Relaxed point defects in Ba5IrAu2 (C2/c)

Each is one defect in a periodic cell, named by the atoms that it adds and removes. Nearby atoms may have rearranged, and its site needn't be the most stable one. Unless it was free, the lattice is the bulk crystal's, which may come from another functional.

One Ir vacancy (Au12Ba30Ir5, net moment 0.1 μB), relaxed in r2SCAN:
47
Lattice="-1.0203 -7.7593 8.4947 -8.5734 -3.8797 -8.4906 -6.5327 -11.639 -25.48" pbc="T T T"
Au -13.695 -13.915 -29.12
Ba -11.787 -16.07 -27.101
Ba -14.51 -20.173 -26.268
Ir -11.291 -13.54 -25.445
Au -14.303 -17.182 -24.889
Ba -10.617 -11.137 -23.778
Ba -6.59 -11.088 -23.366
Ba -12.465 -14.94 -22.929
Au -8.583 -13.229 -21.808
Ir -11.897 -17.409 -21.244
Ir -11.782 -9.749 -21.217
Ba -9.207 -16.306 -20.57
Ba -11.253 -19.886 -19.532
Ba -11.214 -12.217 -19.532
Ba -7.224 -12.118 -19.067
Ba -13.063 -16.021 -18.683
Ba -5.407 -8.578 -17.671
Au -9.098 -17.779 -17.582
Au -9.377 -9.975 -17.572
Ba -9.699 -14.7 -16.3
Ba -7.882 -11.16 -14.904
Ba -6.078 -14.671 -13.402
Ba -5.899 -6.972 -13.401
Au -9.985 -13.242 -13.341
Au -6.523 -10.049 -12.162
Ba -10.048 -16.367 -12.074
Ba -10.056 -8.647 -12.038
Ba -8.516 -12.19 -10.604
Ba -6.509 -8.595 -9.186
Ir -3.815 -9.738 -8.525
Au -7.028 -13.258 -7.894
Au -6.496 -5.409 -7.927
Ba -10.19 -14.744 -7.698
Ba -3.319 -7.208 -6.87
Ba -8.947 -11.045 -6.336
Ba -4.874 -11.151 -5.944
Ba -4.673 -3.372 -5.782
Ba -7.091 -6.871 -4.944
Ir -4.287 -5.819 -4.245
Au -7.117 -10.005 -3.59
Ba -3.901 -8.267 -2.709
Ba -9.22 -12.233 -2.151
Ba -5.162 -12.27 -1.766
Au -2.077 -6.23 -0.563
Ba -2.065 -3.044 0.695
Ba -4.432 -7.128 1.77
Au -2.477 -9.393 3.594
